Relaxed crystal structures

SrMg2UN4 (Fmm2), relaxed in r2SCAN:
{"group": "Fmm2", "cell": {"a": 7.019, "b": 8.932, "c": 6.974}, "sites": [["Sr", "4a", 0, 0, 0], ["Mg", "8b", 0.25, 0.25, 0.2494], ["U", "4a", 0, 0, 0.497], ["N", "8c", 0, 0.2184, 0.4794], ["N", "8d", 0.2333, 0, 0.732]]}

SrMg2UN4 (I-42m), relaxed in r2SCAN:
{"group": "I-42m", "cell": {"a": 5.716, "c": 7.102}, "sites": [["Sr", "2a", 0, 0, 0], ["U", "2b", 0, 0, 0.5], ["Mg", "4d", 0, 0.5, 0.25], ["N", "8i", 0.216, 0.216, 0.6613]]}

BaSr2UN4 (Fmm2), relaxed in r2SCAN:
{"group": "Fmm2", "cell": {"a": 7.667, "b": 10.359, "c": 7.517}, "sites": [["Ba", "4a", 0, 0, 0], ["Sr", "8b", 0.25, 0.25, 0.2402], ["U", "4a", 0, 0, 0.508], ["N", "8c", 0, 0.1951, 0.4843], ["N", "8d", 0.2045, 0, 0.7008]]}

BaCa2UN4 (Fmm2), relaxed in r2SCAN:
{"group": "Fmm2", "cell": {"a": 7.507, "b": 9.849, "c": 7.297}, "sites": [["Ba", "4a", 0, 0, 0], ["Ca", "8b", 0.25, 0.25, 0.2328], ["U", "4a", 0, 0, 0.4984], ["N", "8c", 0, 0.2037, 0.4753], ["N", "8d", 0.2072, 0, 0.7026]]}

BaMg2UN4 (Fmm2), relaxed in r2SCAN:
{"group": "Fmm2", "cell": {"a": 7.568, "b": 8.862, "c": 7.311}, "sites": [["Ba", "4a", 0, 0, 0], ["Mg", "8b", 0.25, 0.25, 0.2543], ["U", "4a", 0, 0, 0.4806], ["N", "8c", 0, 0.2124, 0.3991], ["N", "8d", 0.2063, 0, 0.6942]]}

CaMg2UN4 (I4/mmm), relaxed in r2SCAN:
{"group": "I4/mmm", "cell": {"a": 4.766, "c": 8.855}, "sites": [["Ca", "2a", 0, 0, 0], ["Mg", "4d", 0, 0.5, 0.25], ["U", "2b", 0, 0, 0.5], ["N", "4c", 0, 0.5, 0], ["N", "4e", 0, 0, 0.276]]}

SrMg2UN4 (I4/mmm), relaxed in r2SCAN:
{"group": "I4/mmm", "cell": {"a": 4.943, "c": 8.92}, "sites": [["Sr", "2a", 0, 0, 0], ["Mg", "4d", 0, 0.5, 0.25], ["U", "2b", 0, 0, 0.5], ["N", "4c", 0, 0.5, 0], ["N", "4e", 0, 0, 0.282]]}
